Relaxed structures from a DFT study of a Si dangling bond (backed by two O and one Ge) near the interface of SiO2 on Ge(001)

They can include metastable forms and reference structures, such as a clean host or a free molecule. Learned potentials proposed many of the starting structures, and made any amorphous part.

A reaction's end (Ge96H5O72Si30, net moment 1 μB), relaxed in r2SCAN:
203
Lattice="11.3532 0 0 0 11.3532 0 -0.0758 -0.4005 28.642" pbc="T T T"
O 8.145 7.866 0.142
O 11.15 6.043 0.195
O 5.706 11.263 0.322
Ge 9.91 10.182 0.695
Ge 10.28 4.546 0.831
Ge 6.865 6.855 0.873
Ge 3.662 3.741 1.026
Ge 4.532 10.131 1.01
Ge 6.709 1.178 1.06
Ge 2.008 1.909 1.068
Ge 1.112 6.875 1.167
Ge 0.061 2.848 2.233
Ge 8.403 5.468 2.178
Ge 11.198 8.645 2.232
Ge 2.861 0.004 2.347
Ge 8.441 -0.028 2.271
Ge 5.591 8.385 2.313
Ge 5.454 2.771 2.377
Ge 2.656 5.469 2.423
Ge 9.904 1.411 3.63
Ge 9.8 7.053 3.592
Ge 7.014 4.131 3.695
Ge 4.132 6.987 3.699
Ge 7.09 9.801 3.704
Ge 1.363 9.92 3.68
Ge 4.217 1.31 3.887
Ge 1.307 4.131 3.904
Ge 11.282 -0.042 5.092
Ge 8.441 2.733 5.104
Ge 5.593 5.578 5.099
Ge 11.203 5.642 5.119
Ge 2.721 8.425 5.098
Ge 8.458 8.392 5.138
Ge 5.662 11.204 5.17
Ge 2.763 2.714 5.258
Ge 9.817 4.193 6.539
Ge 1.313 7.02 6.55
Ge 7.005 6.989 6.538
Ge 4.166 9.81 6.54
Ge 9.885 9.846 6.525
Ge 1.315 1.308 6.604
Ge 7.062 1.304 6.565
Ge 4.208 4.172 6.582
Ge 5.578 8.388 7.946
Ge 5.609 2.716 7.971
Ge 11.248 2.767 7.953
Ge 2.741 5.577 7.954
Ge 8.403 5.574 7.976
Ge 11.262 8.424 7.981
Ge 2.743 11.222 7.972
Ge 8.455 11.226 7.964
Ge 4.173 1.289 9.382
Ge 9.859 1.324 9.36
Ge 7.017 4.138 9.401
Ge 1.335 4.15 9.39
Ge 4.172 6.98 9.377
Ge 9.835 6.99 9.401
Ge 1.329 9.83 9.413
Ge 6.997 9.808 9.361
Ge 5.576 -0.151 10.789
Ge 11.257 -0.07 10.798
Ge 2.742 2.692 10.797
Ge 8.436 2.696 10.789
Ge 5.577 5.546 10.795
Ge 11.26 5.552 10.803
Ge 2.768 8.403 10.786
Ge 8.391 8.406 10.803
Ge 7.019 1.255 12.185
Ge 4.183 4.097 12.204
Ge 9.867 4.085 12.214
Ge 1.353 6.996 12.18
Ge 6.975 6.98 12.229
Ge 4.163 9.803 12.248
Ge 9.792 9.889 12.184
Ge 1.333 1.298 12.268
Ge 11.272 8.501 13.494
Ge 5.621 2.643 13.596
Ge 2.766 5.533 13.574
Ge 8.412 5.507 13.554
Ge 2.723 -0.162 13.682
Ge 8.367 -0.119 13.704
Ge 11.257 2.683 13.708
Ge 5.538 8.368 13.689
Ge 9.9 6.986 14.792
Ge 4.173 1.267 15.05
Ge 7.043 4.065 14.994
Ge 1.311 4.213 15.052
Ge 4.101 6.949 15.095
Ge 1.311 9.766 15.116
Ge 6.935 9.773 15.14
Ge 9.813 1.273 15.162
Ge 0.36 6.187 16.186
Ge 8.675 8.454 16.246
Ge 3.019 3.006 16.284
Ge 5.436 5.292 16.321
Ge 2.206 7.856 16.343
Ge 8.763 3.07 16.424
Ge 10.971 10.91 16.507
Ge 5.509 -0.136 16.552
H 9.834 4.149 16.587
O 4.188 4.186 16.933
O 9.916 9.54 16.856
O 6.684 0.904 17.386
O 8.256 7.628 17.747
O 2.402 2.312 17.811
O 6.421 5.687 17.761
O 10.883 6.083 17.772
H 2.493 8.171 17.811
O 4.572 10.459 17.893
O 8.359 2.718 18.129
O 5.693 8.121 18.11
O 11.242 -0.001 18.22
Si 6.909 7.083 18.42
Si 7.068 1.881 18.616
O 1.346 4.553 18.714
O 5.851 2.862 18.99
Si 5.157 9.383 18.959
Si 2.196 3.242 19.105
Si 0.199 5.596 19.15
O 8.958 10.466 19.405
Si 10.556 10.715 19.541
O 3.556 3.781 19.767
O 6.386 9.99 19.795
O 0.861 6.859 19.927
O 11.17 9.265 19.906
O 7.362 1.069 19.98
O 7.221 7.017 20.032
O 4.065 8.837 20.011
Si 5.094 3.652 20.149
O 10.45 4.87 20.07
Si 7.646 10.861 20.247
O 1.475 2.412 20.295
O 5.616 5.144 20.377
O 10.823 0.362 20.787
Si 0.55 8.178 20.803
Si 6.87 5.835 21.084
O 9.564 2.643 21.246
O 8.109 4.815 21.225
Si 9.61 4.255 21.284
Si 3.449 8.341 21.409
O 1.907 8.83 21.417
O 3.394 6.716 21.538
O 5.23 2.969 21.619
Si 1.611 2.868 21.845
O 1.674 4.512 21.835
O 7.858 10.627 21.83
Si 10.45 1.451 21.906
O 11.06 7.677 22.114
Si 2.661 5.631 22.499
O 0.38 2.156 22.591
O 2.922 2.353 22.62
O 6.431 6.288 22.591
O 4.286 8.984 22.644
O 10.357 4.685 22.677
Si 4.265 3.209 22.898
O 9.678 0.693 23.11
Si 8.201 0.068 23.191
O 3.842 4.756 23.194
O 7.184 1.294 23.452
O 1.72 6.498 23.512
O 4.933 0.037 23.642
Si 0.365 7.393 23.565
Si 4.459 9.888 23.976
Si 9.902 5.142 24.14
O 8.311 5.265 24.084
Si 7.067 6.277 24.079
O 5.031 2.635 24.18
Si 5.807 1.23 24.288
O 7.658 7.759 24.322
O 0.643 8.813 24.267
O 8.047 10.362 24.408
O 10.616 6.59 24.492
O 3.013 10.036 24.664
O 5.628 9.274 24.948
Si 7.244 9.129 25.053
Si 1.674 9.451 25.326
O 10.253 4.159 25.375
O 6.161 5.799 25.352
O 6.12 1.021 25.869
O 8.325 2.472 26.065
H 10.216 7.15 26.104
O 0.873 10.584 26.166
O 2.144 8.247 26.302
Si 9.228 3.72 26.56
O 7.829 8.977 26.574
Si 6.901 2.11 26.779
O 6.049 3.51 26.809
Si 6.568 5.048 26.757
O 8.208 4.975 26.884
O 10.032 7.368 27.061
H 10.415 6.652 27.7
Si 8.765 8.423 27.746
Si 0.841 10.895 27.765
O 10.011 3.336 27.906
Si 2.469 8.397 27.875
O 1.698 0.88 28.036
O 5.979 5.854 28.033
O 3.965 8.927 28.134
O 7.245 1.582 28.246
H 3.962 3.733 28.246
O 10.741 -0.288 28.451
O 2.179 6.975 28.548
O 1.46 9.545 28.474

A reaction's end (Ge96H5O72Si30, net moment 1 μB), relaxed in r2SCAN:
203
Lattice="11.3532 0 0 0 11.3532 0 -0.0758 -0.4005 28.642" pbc="T T T"
O 0.011 5.685 0.364
O 5.662 11.228 0.367
Ge 9.819 10.146 0.673
Ge 6.962 6.888 0.787
Ge 10.277 4.385 0.881
Ge 4.518 10.058 1.034
Ge 6.699 1.135 1.058
Ge 2.006 1.853 1.103
Ge 3.64 3.707 1.054
Ge 1.135 6.801 1.156
Ge 8.437 5.477 2.156
Ge 11.165 8.589 2.157
Ge 0.056 2.745 2.296
Ge 5.665 8.35 2.302
Ge 8.439 11.304 2.3
Ge 5.457 2.744 2.369
Ge 2.705 5.478 2.445
Ge 2.865 11.3 2.369
Ge 9.821 7.03 3.588
Ge 1.335 9.846 3.644
Ge 9.905 1.347 3.676
Ge 7.03 4.123 3.662
Ge 4.202 6.952 3.707
Ge 7.095 9.787 3.723
Ge 4.226 1.278 3.884
Ge 1.321 4.119 3.888
Ge 8.46 2.733 5.103
Ge 5.643 5.553 5.117
Ge 11.224 5.626 5.117
Ge 2.753 8.404 5.077
Ge 8.479 8.371 5.137
Ge 11.304 11.255 5.106
Ge 2.775 2.698 5.246
Ge 5.671 11.189 5.184
Ge 9.837 4.184 6.538
Ge 1.343 7 6.538
Ge 7.036 6.974 6.549
Ge 4.174 9.793 6.54
Ge 9.898 9.814 6.535
Ge 1.334 1.286 6.595
Ge 7.078 1.296 6.56
Ge 4.226 4.148 6.574
Ge 11.272 2.755 7.945
Ge 5.6 8.379 7.947
Ge 5.638 2.712 7.978
Ge 2.776 5.569 7.954
Ge 8.436 5.568 7.987
Ge 11.3 8.412 7.985
Ge 2.766 11.216 7.975
Ge 8.48 11.224 7.964
Ge 4.197 1.282 9.382
Ge 9.881 1.322 9.358
Ge 1.361 4.141 9.381
Ge 7.042 4.138 9.407
Ge 4.196 6.975 9.38
Ge 9.867 6.982 9.404
Ge 1.354 9.826 9.417
Ge 7.019 9.804 9.357
Ge 5.61 -0.146 10.794
Ge 11.282 -0.066 10.797
Ge 2.775 2.698 10.8
Ge 8.465 2.699 10.792
Ge 5.606 5.552 10.803
Ge 11.302 5.555 10.808
Ge 2.797 8.404 10.791
Ge 8.425 8.411 10.804
Ge 7.046 1.264 12.192
Ge 4.21 4.105 12.209
Ge 9.896 4.09 12.212
Ge 1.383 7.001 12.191
Ge 7.003 6.987 12.233
Ge 4.192 9.807 12.247
Ge 9.82 9.895 12.185
Ge 1.354 1.302 12.263
Ge 11.296 8.508 13.501
Ge 5.649 2.657 13.604
Ge 2.8 5.544 13.587
Ge 8.448 5.517 13.559
Ge 2.748 -0.153 13.677
Ge 8.402 -0.106 13.706
Ge 11.291 2.699 13.714
Ge 5.573 8.387 13.701
Ge 9.92 7.001 14.803
Ge 4.184 1.283 15.041
Ge 7.077 4.075 14.999
Ge 1.339 4.229 15.062
Ge 4.134 6.961 15.107
Ge 1.339 9.773 15.116
Ge 6.971 9.799 15.149
Ge 9.842 1.285 15.164
Ge 0.373 6.194 16.198
Ge 3.045 3.02 16.296
Ge 5.484 5.312 16.334
Ge 8.696 8.469 16.266
Ge 8.787 3.075 16.437
Ge 2.229 7.863 16.355
Ge 5.523 -0.108 16.538
Ge 11.007 10.926 16.511
H 9.865 4.146 16.602
O 9.963 9.542 16.838
O 4.22 4.207 16.909
O 6.631 0.987 17.38
O 2.432 2.333 17.823
O 6.466 5.693 17.777
O 10.854 6.065 17.755
O 8.271 7.664 17.773
H 2.516 8.188 17.819
O 4.574 10.441 17.834
O 8.364 2.723 18.132
O 5.699 8.106 18.114
O 11.264 0.012 18.22
Si 6.931 7.094 18.45
Si 7.038 1.94 18.624
O 1.266 4.516 18.723
Si 5.15 9.386 18.93
O 5.865 2.973 18.994
Si 2.198 3.264 19.119
Si 0.141 5.585 19.156
O 8.928 10.566 19.339
Si 10.531 10.736 19.527
O 3.547 3.9 19.706
O 6.378 10.011 19.749
O 0.809 6.863 19.896
O 11.07 9.252 19.873
O 7.284 1.105 19.98
O 4.039 8.865 19.966
O 10.381 4.888 20.083
O 7.247 7.03 20.057
Si 5.069 3.734 20.151
Si 7.619 10.901 20.218
O 1.549 2.401 20.323
O 5.587 5.217 20.44
O 10.815 0.36 20.784
Si 0.491 8.188 20.769
Si 6.864 5.878 21.14
O 9.531 2.627 21.223
Si 9.562 4.241 21.305
O 8.058 4.802 21.262
O 1.852 8.875 21.321
Si 3.391 8.386 21.36
O 3.349 6.761 21.494
O 5.15 2.989 21.589
O 1.653 4.533 21.826
O 7.855 10.634 21.787
Si 10.419 1.445 21.905
Si 1.597 2.886 21.872
O 11.037 7.692 22.095
Si 2.639 5.672 22.474
O 0.349 2.162 22.576
O 6.453 6.371 22.64
O 4.191 9.065 22.592
O 2.885 2.404 22.703
O 10.306 4.632 22.7
Si 4.243 3.257 22.906
O 9.645 0.679 23.103
Si 8.161 0.055 23.174
O 3.837 4.814 23.163
O 7.148 1.293 23.403
O 1.713 6.544 23.485
O 4.849 0.113 23.596
Si 0.336 7.408 23.555
Si 4.345 9.97 23.928
O 8.293 5.309 24.118
O 5.057 2.699 24.163
Si 9.881 5.139 24.164
Si 7.037 6.301 24.16
Si 5.777 1.26 24.252
O 0.602 8.828 24.258
O 10.609 6.572 24.439
O 7.943 10.349 24.372
O 7.56 7.777 24.531
O 2.898 10.131 24.609
O 5.487 9.332 24.899
Si 7.089 9.203 25.126
Si 1.615 9.477 25.327
O 10.219 4.145 25.395
O 6.108 5.729 25.379
O 6.089 1.009 25.827
H 9.982 7.563 25.911
O 8.29 2.459 26.056
O 0.82 10.58 26.213
O 2.184 8.291 26.27
H 9.397 -0.022 26.425
Si 9.199 3.7 26.581
O 9.973 8.099 26.718
O 7.492 9.212 26.7
Si 6.878 2.067 26.77
Si 6.531 4.994 26.787
O 6.011 3.454 26.855
O 8.166 4.933 26.91
Si 8.688 8.545 27.583
Si 0.819 10.853 27.816
O 9.944 3.252 27.933
Si 2.449 8.353 27.857
O 1.687 0.841 28.077
O 5.944 5.779 28.084
O 7.228 1.489 28.222
O 3.955 8.836 28.179
H 3.924 3.662 28.263
O 2.123 6.915 28.479
O 8.109 7.395 28.542
O 1.469 9.506 28.496
O 10.771 -0.306 28.601

A reaction's end (Ge96H5O72Si30, net moment 1 μB), relaxed in r2SCAN:
203
Lattice="11.3532 0 0 0 11.3532 0 -0.0758 -0.4005 28.642" pbc="T T T"
O 8.178 7.871 0.102
O 11.309 5.899 0.301
O 5.691 11.288 0.335
Ge 9.854 10.19 0.631
Ge 6.896 6.897 0.832
Ge 10.205 4.398 0.899
Ge 3.667 3.739 1.028
Ge 4.538 10.131 1.011
Ge 6.719 1.183 1.067
Ge 2.024 1.895 1.061
Ge 1.233 6.961 1.268
Ge 8.383 5.495 2.184
Ge 11.158 8.683 2.208
Ge 0.077 2.78 2.27
Ge 5.614 8.388 2.304
Ge 8.45 11.319 2.27
Ge 2.867 -0.006 2.35
Ge 5.461 2.772 2.38
Ge 2.707 5.46 2.463
Ge 9.822 7.051 3.59
Ge 9.897 1.38 3.66
Ge 7.017 4.132 3.701
Ge 4.173 6.994 3.72
Ge 7.096 9.806 3.705
Ge 1.356 9.911 3.676
Ge 4.222 1.307 3.886
Ge 1.306 4.131 3.909
Ge 11.289 -0.06 5.11
Ge 8.445 2.734 5.112
Ge 5.613 5.576 5.121
Ge 11.207 5.64 5.127
Ge 2.727 8.425 5.095
Ge 8.463 8.388 5.133
Ge 5.666 11.203 5.173
Ge 2.768 2.708 5.258
Ge 9.822 4.192 6.546
Ge 4.17 9.81 6.542
Ge 9.888 9.833 6.534
Ge 1.321 1.304 6.61
Ge 7.064 1.302 6.569
Ge 4.211 4.168 6.587
Ge 1.323 7.018 6.553
Ge 7.021 6.99 6.55
Ge 5.584 8.388 7.949
Ge 5.613 2.713 7.976
Ge 11.254 2.765 7.957
Ge 2.747 5.573 7.959
Ge 8.414 5.574 7.988
Ge 11.269 8.417 7.988
Ge 2.75 11.221 7.978
Ge 8.459 11.222 7.967
Ge 4.178 1.286 9.388
Ge 9.863 1.321 9.361
Ge 1.34 4.148 9.395
Ge 7.022 4.137 9.405
Ge 4.178 6.978 9.379
Ge 9.844 6.987 9.412
Ge 1.335 9.827 9.417
Ge 7.001 9.806 9.366
Ge 11.262 -0.071 10.799
Ge 2.747 2.691 10.802
Ge 8.441 2.694 10.791
Ge 5.582 5.546 10.799
Ge 11.268 5.55 10.812
Ge 2.774 8.4 10.789
Ge 8.396 8.404 10.807
Ge 5.582 11.201 10.795
Ge 7.024 1.254 12.188
Ge 4.188 4.097 12.207
Ge 9.871 4.082 12.217
Ge 1.362 6.994 12.186
Ge 6.979 6.979 12.234
Ge 9.798 9.889 12.185
Ge 1.336 1.296 12.27
Ge 4.168 9.801 12.251
Ge 11.279 8.502 13.495
Ge 5.627 2.644 13.598
Ge 2.775 5.532 13.581
Ge 8.417 5.506 13.558
Ge 2.726 -0.164 13.683
Ge 8.374 -0.12 13.704
Ge 11.262 2.683 13.711
Ge 5.543 8.369 13.695
Ge 9.906 6.987 14.791
Ge 4.176 1.267 15.046
Ge 7.049 4.064 14.998
Ge 1.317 4.21 15.055
Ge 4.107 6.949 15.103
Ge 1.316 9.765 15.12
Ge 6.946 9.774 15.142
Ge 9.817 1.274 15.162
Ge 0.362 6.183 16.187
Ge 8.684 8.454 16.249
Ge 3.024 3.002 16.288
Ge 5.445 5.292 16.325
Ge 2.209 7.854 16.349
Ge 8.768 3.068 16.429
Ge 5.518 -0.129 16.543
Ge 10.976 10.914 16.506
H 9.84 4.145 16.589
O 4.191 4.187 16.927
O 9.923 9.542 16.856
O 6.672 0.927 17.38
O 8.269 7.619 17.744
O 2.417 2.306 17.817
O 6.43 5.68 17.766
O 10.87 6.066 17.761
H 2.496 8.172 17.815
O 4.58 10.45 17.87
O 8.361 2.717 18.132
O 5.71 8.115 18.099
O 11.238 0.018 18.214
Si 6.922 7.077 18.422
Si 7.059 1.895 18.618
O 1.32 4.529 18.707
Si 5.166 9.38 18.942
O 5.854 2.891 18.989
Si 2.199 3.24 19.108
Si 0.181 5.582 19.144
O 8.955 10.491 19.4
Si 10.556 10.719 19.532
O 3.553 3.814 19.749
O 6.391 9.989 19.779
O 0.854 6.85 19.901
O 11.161 9.256 19.857
O 7.337 1.075 19.979
O 7.238 7.011 20.031
O 4.067 8.836 19.983
Si 5.087 3.673 20.149
O 10.43 4.867 20.067
Si 7.64 10.869 20.244
O 1.499 2.403 20.305
O 5.607 5.162 20.398
O 10.839 0.341 20.793
Si 0.545 8.18 20.765
Si 6.874 5.841 21.095
O 9.56 2.617 21.217
O 8.091 4.792 21.226
Si 9.593 4.23 21.276
Si 3.441 8.352 21.38
O 1.901 8.842 21.365
O 3.393 6.728 21.51
O 5.207 2.969 21.609
O 1.67 4.518 21.831
O 7.847 10.63 21.826
Si 10.447 1.437 21.901
Si 1.608 2.873 21.855
O 11.061 7.693 22.08
Si 2.663 5.646 22.479
O 0.371 2.154 22.586
O 2.912 2.37 22.649
O 6.453 6.322 22.598
O 4.261 9.017 22.613
O 10.334 4.637 22.673
Si 4.261 3.223 22.899
O 9.669 0.684 23.105
Si 8.189 0.063 23.193
O 3.847 4.776 23.176
O 7.178 1.298 23.446
O 1.732 6.527 23.483
Si 0.362 7.402 23.533
O 4.909 0.067 23.633
Si 4.424 9.916 23.951
Si 9.901 5.143 24.128
O 8.309 5.278 24.09
Si 7.068 6.294 24.098
O 5.041 2.66 24.177
Si 5.8 1.244 24.282
O 0.63 8.817 24.251
O 10.62 6.579 24.42
O 7.637 7.772 24.394
O 8.013 10.365 24.41
O 2.974 10.064 24.632
O 5.578 9.29 24.923
Si 7.19 9.157 25.089
Si 1.652 9.459 25.313
O 10.248 4.165 25.373
O 6.148 5.783 25.35
O 6.114 1.029 25.864
H 10.09 7.399 26
O 8.322 2.476 26.072
O 0.856 10.589 26.165
O 2.159 8.269 26.29
Si 9.218 3.733 26.552
O 7.677 9.063 26.638
Si 6.897 2.11 26.781
O 6.04 3.506 26.823
Si 6.557 5.045 26.758
O 8.195 4.973 26.895
O 10.008 7.612 26.945
Si 8.771 8.42 27.644
Si 0.83 10.9 27.762
O 10.019 3.358 27.901
Si 2.474 8.421 27.86
O 1.696 0.886 28.03
O 5.97 5.853 28.035
O 3.971 8.941 28.131
O 7.251 1.582 28.249
H 10.803 6.03 28.241
H 3.96 3.744 28.25
O 10.747 -0.264 28.476
O 2.194 6.996 28.55
O 1.466 9.559 28.474

A reaction's end (Ge96H5O72Si30, net moment 1 μB), relaxed in r2SCAN under constraints:
203
Lattice="11.3532 0 0 0 11.3532 0 -0.0758 -0.4005 28.642" pbc="T T T"
O 11.287 5.83 0.306
O 5.87 11.058 0.42
Ge 9.906 10.228 0.795
Ge 10.304 4.439 0.882
Ge 6.838 6.821 0.868
Ge 3.651 3.718 1.018
Ge 6.741 1.126 1.064
Ge 2.003 1.876 1.072
Ge 4.549 10.049 1.056
Ge 1.168 6.823 1.151
Ge 8.447 5.485 2.154
Ge 11.211 8.575 2.205
Ge 2.888 -0.016 2.342
Ge 5.46 2.743 2.336
Ge 0.076 2.783 2.295
Ge 8.462 0.017 2.377
Ge 2.71 5.464 2.437
Ge 5.601 8.322 2.375
Ge 9.819 7.034 3.609
Ge 9.937 1.407 3.727
Ge 7.032 4.125 3.654
Ge 7.101 9.78 3.731
Ge 1.368 9.892 3.656
Ge 4.156 6.941 3.765
Ge 4.239 1.296 3.881
Ge 1.334 4.128 3.905
Ge 8.445 2.753 5.125
Ge 5.628 5.535 5.124
Ge 11.223 5.62 5.133
Ge 2.723 8.409 5.104
Ge 11.316 11.273 5.121
Ge 8.478 8.373 5.155
Ge 5.667 11.189 5.183
Ge 2.785 2.699 5.256
Ge 4.171 9.796 6.549
Ge 9.905 9.82 6.544
Ge 1.345 1.29 6.613
Ge 7.073 1.297 6.57
Ge 4.227 4.142 6.596
Ge 9.833 4.189 6.563
Ge 1.326 7.003 6.563
Ge 7.029 6.965 6.553
Ge 5.589 8.369 7.947
Ge 5.627 2.696 7.992
Ge 11.264 2.744 7.955
Ge 2.761 5.559 7.959
Ge 8.425 5.565 8.002
Ge 11.28 8.403 8.003
Ge 2.763 11.207 7.989
Ge 8.47 11.215 7.965
Ge 4.19 1.271 9.398
Ge 9.872 1.308 9.365
Ge 1.351 4.13 9.39
Ge 7.033 4.126 9.416
Ge 4.187 6.964 9.383
Ge 9.853 6.976 9.424
Ge 1.347 9.815 9.427
Ge 7.011 9.792 9.36
Ge 11.266 -0.086 10.8
Ge 2.757 2.68 10.806
Ge 8.453 2.68 10.796
Ge 5.589 5.536 10.807
Ge 11.284 5.533 10.812
Ge 2.784 8.383 10.796
Ge 8.401 8.394 10.812
Ge 5.597 11.186 10.798
Ge 7.033 1.244 12.194
Ge 4.195 4.089 12.214
Ge 9.885 4.068 12.219
Ge 1.372 6.975 12.194
Ge 6.985 6.971 12.242
Ge 9.806 9.874 12.187
Ge 1.339 1.284 12.265
Ge 4.184 9.785 12.251
Ge 11.279 8.477 13.495
Ge 5.633 2.638 13.602
Ge 2.786 5.52 13.597
Ge 8.428 5.492 13.554
Ge 2.73 -0.181 13.666
Ge 8.388 -0.132 13.702
Ge 11.273 2.669 13.716
Ge 5.555 8.365 13.712
Ge 9.903 6.971 14.8
Ge 4.163 1.258 15.025
Ge 7.068 4.053 14.999
Ge 1.321 4.198 15.066
Ge 4.122 6.938 15.12
Ge 1.333 9.736 15.099
Ge 9.831 1.25 15.163
Ge 6.966 9.778 15.152
Ge 0.356 6.166 16.197
Ge 3.032 2.989 16.292
Ge 5.477 5.287 16.34
Ge 8.686 8.438 16.27
Ge 8.783 3.047 16.425
Ge 2.21 7.835 16.357
Ge 5.514 -0.117 16.515
Ge 11.002 10.88 16.481
H 9.867 4.112 16.584
O 9.961 9.501 16.849
O 4.216 4.171 16.894
O 6.589 1.006 17.369
O 2.447 2.321 17.841
O 6.442 5.658 17.806
O 10.84 6.043 17.76
O 8.257 7.633 17.779
H 2.486 8.175 17.819
O 4.571 10.425 17.813
O 8.362 2.709 18.127
O 5.684 8.07 18.114
O -0.043 -0.031 18.184
Si 6.919 7.064 18.458
Si 7.023 1.947 18.61
O 1.225 4.47 18.755
Si 5.155 9.374 18.901
O 5.876 3.002 19
Si 2.223 3.265 19.125
Si 0.131 5.579 19.159
O 8.949 10.602 19.289
Si 10.553 10.736 19.491
O 3.56 3.976 19.662
O 6.405 9.987 19.699
O 0.822 6.861 19.879
O 11.053 9.249 19.891
O 7.261 1.099 19.961
O 4.042 8.882 19.951
Si 5.061 3.749 20.148
O 10.366 4.931 20.116
O 7.242 7.015 20.07
Si 7.63 10.9 20.162
O 1.659 2.38 20.359
O 5.59 5.208 20.524
O 10.853 0.387 20.726
Si 0.498 8.18 20.756
O 9.546 2.635 21.206
Si 6.876 5.887 21.182
Si 9.567 4.248 21.324
O 8.062 4.804 21.321
Si 3.401 8.392 21.336
O 1.858 8.871 21.314
O 3.373 6.768 21.478
O 5.083 2.945 21.559
O 7.881 10.621 21.729
O 1.688 4.534 21.833
Si 10.45 1.451 21.859
Si 1.635 2.887 21.898
O 11.06 7.669 22.09
Si 2.68 5.678 22.463
O 0.362 2.169 22.558
O 4.211 9.075 22.563
O 10.319 4.61 22.727
O 6.495 6.411 22.687
O 2.878 2.425 22.809
Si 4.257 3.26 22.916
O 9.686 0.66 23.047
Si 8.201 0.052 23.099
O 3.884 4.829 23.154
O 7.198 1.292 23.349
O 4.886 0.137 23.544
O 1.762 6.551 23.481
Si 0.378 7.4 23.539
Si 4.371 9.999 23.878
O 5.131 2.719 24.143
Si 5.832 1.269 24.203
Si 9.912 5.141 24.184
O 8.325 5.322 24.163
Si 7.059 6.299 24.21
O 0.635 8.821 24.246
O 7.997 10.332 24.289
O 10.667 6.563 24.444
O 7.576 7.766 24.643
O 2.928 10.165 24.564
O 5.518 9.366 24.856
Si 7.116 9.242 25.067
Si 1.658 9.496 25.288
O 10.25 4.171 25.435
O 6.128 5.699 25.415
O 6.153 0.983 25.772
O 8.344 2.442 26.061
H 10.462 7.282 26.113
O 2.246 8.334 26.249
O 0.841 10.598 26.152
Si 9.226 3.693 26.603
O 7.556 9.422 26.639
Si 6.926 2.023 26.749
Si 6.54 4.948 26.818
O 6.047 3.398 26.855
O 8.177 4.912 26.962
O 10.443 7.597 27.034
H 10.54 6.795 27.579
Si 2.468 8.396 27.843
Si 0.811 10.876 27.75
O 9.986 3.26 27.95
Si 8.299 8.872 27.92
O 1.641 0.877 28.044
O 5.909 5.688 28.12
O 7.265 1.397 28.182
H 3.914 3.694 28.226
O 3.976 8.863 28.181
O 10.698 -0.33 28.42
O 2.125 6.956 28.456
O 1.481 9.554 28.459
O 7.79 7.542 28.55
